Relaxed structures: P63/mmc WS2(0001) on Fm-3m BaSe(100)

12 cells of WS2(0001) on 5 of BaSe(100), with [11-20] along [001]; the film is strained by +4.3% and +0.4% in the plane and −0.6% along its normal. The learned potential PET-MAD placed the film on the substrate, for up to three pairs of terminations. DFT then relaxed up to 6 Å on each side of the interface, with the rest of the substrate held and the rest of the film rigid, and the same atoms of each slab alone.

The interface (30 Ba, 96 S, 30 Se and 48 W atoms), relaxed in r2SCAN+rVV10:
204
Lattice="4.6734 4.6734 0 -14.0203 9.3468 0 0 0 56" pbc="T T F"
Se 0.002 0.005 7.343
Se -4.672 4.679 7.343
Se 0.002 4.679 7.343
Se -9.345 9.352 7.343
Se -4.672 9.352 7.343
Ba -2.334 2.341 7.365
Ba 2.339 2.34 7.365
Ba -7.008 7.014 7.365
Ba -2.334 7.014 7.365
Ba -7.008 11.687 7.365
Ba 0.003 0.005 10.595
Se -2.335 2.343 10.6
Se 2.338 2.343 10.6
Ba -4.67 4.679 10.595
Ba 0.003 4.679 10.595
Se -7.009 7.017 10.6
Se -2.335 7.017 10.6
Ba -9.344 9.352 10.595
Ba -4.67 9.352 10.595
Se -7.008 11.69 10.6
Se 0 0 13.915
Ba -2.337 2.337 13.915
Ba 2.337 2.337 13.915
Se -4.673 4.673 13.915
Se 0 4.673 13.915
Ba -7.01 7.01 13.915
Ba -2.337 7.01 13.915
Se -9.347 9.347 13.915
Se -4.673 9.347 13.915
Ba -7.01 11.684 13.915
Ba 0 0 17.22
Se -2.337 2.337 17.22
Se 2.337 2.337 17.22
Ba -4.673 4.673 17.22
Ba 0 4.673 17.22
Se -7.01 7.01 17.22
Se -2.337 7.01 17.22
Ba -9.347 9.347 17.22
Ba -4.673 9.347 17.22
Se -7.01 11.684 17.22
Ba -2.339 2.339 20.511
Se 0 4.672 20.508
Ba -7.01 7.009 20.526
Ba -2.342 7.016 20.536
Se -9.347 9.347 20.541
Se -4.675 9.348 20.533
Ba -11.677 11.678 20.539
Ba -7.013 11.686 20.526
Se -0.002 0.002 20.556
Se -4.674 4.675 20.559
Ba -0.003 4.676 23.74
Se -2.339 2.336 23.752
Se -7.021 7.019 23.771
Se -2.342 7.018 23.788
Ba -14.016 9.343 23.842
Ba -9.337 9.336 23.819
Ba -4.684 9.356 23.799
Se -11.678 11.681 23.801
Se -7.004 11.676 23.767
Ba -4.68 4.681 23.855
S 0.77 1.607 27.123
S 3.126 3.963 27.123
S 0.009 4.725 27.146
S -3.1 5.48 27.125
S -6.2 6.261 27.103
S -9.335 7.054 27.071
S -0.747 7.834 27.125
S -3.87 8.604 27.092
S -6.992 9.396 27.071
S -10.125 10.185 27.099
S -7.789 12.524 27.096
S -2.322 2.384 27.157
W -8.023 5.754 28.626
W -2.571 7.304 28.644
W -5.693 8.084 28.626
W -8.803 8.864 28.62
W -11.929 9.643 28.648
W -6.473 11.208 28.618
W -9.581 11.989 28.647
W -1.022 1.083 28.693
W 1.324 3.409 28.663
W -1.804 4.184 28.687
W -4.911 4.972 28.677
W 0.55 6.538 28.686
S 0.806 1.6 30.207
S -2.325 2.386 30.241
S 3.134 3.928 30.206
S 0.019 4.715 30.21
S -3.105 5.513 30.208
S -6.232 6.292 30.185
S -9.336 7.059 30.157
S -0.779 7.839 30.207
S -3.888 8.623 30.165
S -6.998 9.397 30.157
S -10.103 10.164 30.17
S -7.768 12.502 30.182
S -0.992 1.053 33.306
S 1.345 3.39 33.306
S -1.771 4.169 33.306
S -4.887 4.948 33.306
S -8.002 5.727 33.306
S 0.566 6.506 33.306
S -2.55 7.284 33.306
S -5.665 8.063 33.306
S -8.781 8.842 33.306
S -11.897 9.621 33.306
S -6.444 11.179 33.306
S -9.56 11.958 33.306
W 0.819 1.579 34.847
W -2.296 2.358 34.847
W 3.156 3.916 34.847
W 0.04 4.694 34.847
W -3.075 5.473 34.847
W -6.191 6.252 34.847
W -9.307 7.031 34.847
W -0.739 7.81 34.847
W -3.854 8.589 34.847
W -6.97 9.368 34.847
W -10.086 10.147 34.847
W -7.749 12.484 34.847
S -0.994 1.053 36.389
S 1.343 3.39 36.389
S -1.773 4.169 36.389
S -4.888 4.948 36.389
S -8.004 5.726 36.389
S 0.564 6.505 36.389
S -2.552 7.284 36.389
S -5.667 8.063 36.389
S -8.783 8.842 36.389
S -11.899 9.621 36.389
S -6.446 11.179 36.389
S -9.562 11.958 36.389
S 0.818 1.58 39.48
S -2.297 2.358 39.48
S 3.155 3.916 39.48
S 0.039 4.695 39.48
S -3.076 5.474 39.48
S -6.192 6.253 39.48
S -9.308 7.032 39.48
S -0.74 7.811 39.48
S -3.855 8.59 39.48
S -6.971 9.369 39.48
S -10.086 10.148 39.48
S -7.75 12.484 39.48
W -0.994 1.054 41.022
W 1.343 3.39 41.022
W -1.773 4.169 41.022
W -4.889 4.948 41.022
W -8.004 5.727 41.022
W 0.564 6.506 41.022
W -2.552 7.285 41.022
W -5.668 8.064 41.022
W -8.783 8.843 41.022
W -11.899 9.621 41.022
W -6.447 11.179 41.022
W -9.562 11.958 41.022
S 0.817 1.579 42.563
S -2.299 2.358 42.563
S 3.154 3.916 42.563
S 0.038 4.695 42.563
S -3.077 5.474 42.563
S -6.193 6.252 42.563
S -9.309 7.031 42.563
S -0.741 7.81 42.563
S -3.856 8.589 42.563
S -6.972 9.368 42.563
S -10.088 10.147 42.563
S -7.751 12.484 42.563
S -0.992 1.058 45.626
S 1.345 3.394 45.626
S -1.771 4.173 45.626
S -4.887 4.952 45.626
S -8.002 5.731 45.626
S 0.566 6.51 45.626
S -2.55 7.289 45.626
S -5.666 8.068 45.626
S -8.781 8.847 45.626
S -11.897 9.626 45.626
S -6.444 11.184 45.626
S -9.56 11.962 45.626
W 0.818 1.583 47.168
W -2.298 2.361 47.168
W 3.155 3.919 47.168
W 0.039 4.698 47.168
W -3.077 5.477 47.168
W -6.192 6.256 47.168
W -9.308 7.035 47.168
W -0.74 7.814 47.168
W -3.856 8.593 47.168
W -6.971 9.372 47.168
W -10.087 10.151 47.168
W -7.75 12.487 47.168
S -0.993 1.057 48.71
S 1.344 3.393 48.71
S -1.772 4.172 48.71
S -4.887 4.951 48.71
S -8.003 5.73 48.71
S 0.565 6.509 48.71
S -2.551 7.288 48.71
S -5.666 8.067 48.71
S -8.782 8.846 48.71
S -11.897 9.625 48.71
S -6.445 11.182 48.71
S -9.561 11.961 48.71

The strained slab of P63/mmc WS2(0001) alone (96 S and 48 W atoms), relaxed in r2SCAN+rVV10:
144
Lattice="4.6734 4.6734 0 -14.0203 9.3468 0 0 0 34.56" pbc="T T F"
S 0.793 1.611 6.491
S -2.323 2.39 6.491
S 3.13 3.948 6.491
S 0.014 4.727 6.491
S -3.102 5.506 6.491
S -6.217 6.285 6.491
S -9.333 7.064 6.491
S -0.765 7.843 6.491
S -3.88 8.622 6.491
S -6.996 9.4 6.491
S -10.112 10.179 6.491
S -7.775 12.516 6.491
W -1.016 1.084 8.03
W 1.321 3.42 8.029
W -1.795 4.199 8.03
W -4.911 4.978 8.029
W -8.026 5.757 8.03
W 0.542 6.536 8.03
W -2.574 7.315 8.03
W -5.689 8.094 8.03
W -8.805 8.873 8.03
W -11.921 9.652 8.03
W -6.468 11.21 8.029
W -9.584 11.989 8.03
S 0.793 1.611 9.568
S -2.323 2.39 9.568
S 3.13 3.948 9.568
S 0.014 4.727 9.568
S -3.102 5.506 9.568
S -6.217 6.285 9.568
S -9.333 7.064 9.568
S -0.765 7.843 9.568
S -3.881 8.622 9.568
S -6.996 9.401 9.568
S -10.112 10.179 9.568
S -7.775 12.516 9.568
S -1.023 1.077 12.65
S 1.314 3.413 12.65
S -1.802 4.192 12.65
S -4.917 4.971 12.65
S -8.033 5.75 12.65
S 0.535 6.529 12.65
S -2.581 7.308 12.65
S -5.696 8.087 12.65
S -8.812 8.866 12.65
S -11.927 9.644 12.65
S -6.475 11.202 12.65
S -9.591 11.981 12.65
W 0.788 1.602 14.191
W -2.327 2.381 14.191
W 3.125 3.939 14.191
W 0.009 4.718 14.191
W -3.106 5.497 14.191
W -6.222 6.275 14.191
W -9.337 7.054 14.191
W -0.769 7.833 14.191
W -3.885 8.612 14.191
W -7.001 9.391 14.191
W -10.116 10.17 14.191
W -7.779 12.507 14.191
S -1.025 1.076 15.733
S 1.312 3.413 15.733
S -1.803 4.192 15.733
S -4.919 4.971 15.733
S -8.035 5.75 15.733
S 0.533 6.529 15.733
S -2.582 7.307 15.733
S -5.698 8.086 15.733
S -8.814 8.865 15.733
S -11.929 9.644 15.733
S -6.477 11.202 15.733
S -9.593 11.981 15.733
S 0.787 1.603 18.824
S -2.328 2.382 18.824
S 3.124 3.939 18.824
S 0.009 4.718 18.824
S -3.107 5.497 18.824
S -6.223 6.276 18.824
S -9.338 7.055 18.824
S -0.77 7.834 18.824
S -3.886 8.613 18.824
S -7.002 9.392 18.824
S -10.117 10.171 18.824
S -7.78 12.507 18.824
W -1.025 1.077 20.366
W 1.312 3.413 20.366
W -1.804 4.192 20.366
W -4.919 4.971 20.366
W -8.035 5.75 20.366
W 0.533 6.529 20.366
W -2.583 7.308 20.366
W -5.698 8.087 20.366
W -8.814 8.866 20.366
W -11.93 9.645 20.366
W -6.477 11.202 20.366
W -9.593 11.981 20.366
S 0.786 1.602 21.907
S -2.329 2.381 21.907
S 3.123 3.939 21.907
S 0.008 4.718 21.907
S -3.108 5.497 21.907
S -6.224 6.276 21.907
S -9.339 7.055 21.907
S -0.771 7.833 21.907
S -3.887 8.612 21.907
S -7.003 9.391 21.907
S -10.118 10.17 21.907
S -7.782 12.507 21.907
S -1.023 1.081 24.971
S 1.314 3.418 24.971
S -1.802 4.197 24.971
S -4.917 4.976 24.971
S -8.033 5.754 24.971
S 0.535 6.533 24.971
S -2.581 7.312 24.971
S -5.696 8.091 24.971
S -8.812 8.87 24.971
S -11.927 9.649 24.971
S -6.475 11.207 24.971
S -9.591 11.986 24.971
W 0.787 1.606 26.512
W -2.329 2.385 26.512
W 3.124 3.943 26.512
W 0.008 4.721 26.512
W -3.107 5.5 26.512
W -6.223 6.279 26.512
W -9.339 7.058 26.512
W -0.771 7.837 26.512
W -3.886 8.616 26.512
W -7.002 9.395 26.512
W -10.118 10.174 26.512
W -7.781 12.51 26.512
S -1.024 1.08 28.054
S 1.313 3.417 28.054
S -1.803 4.196 28.054
S -4.918 4.974 28.054
S -8.034 5.753 28.054
S 0.534 6.532 28.054
S -2.581 7.311 28.054
S -5.697 8.09 28.054
S -8.813 8.869 28.054
S -11.928 9.648 28.054
S -6.476 11.206 28.054
S -9.591 11.985 28.054
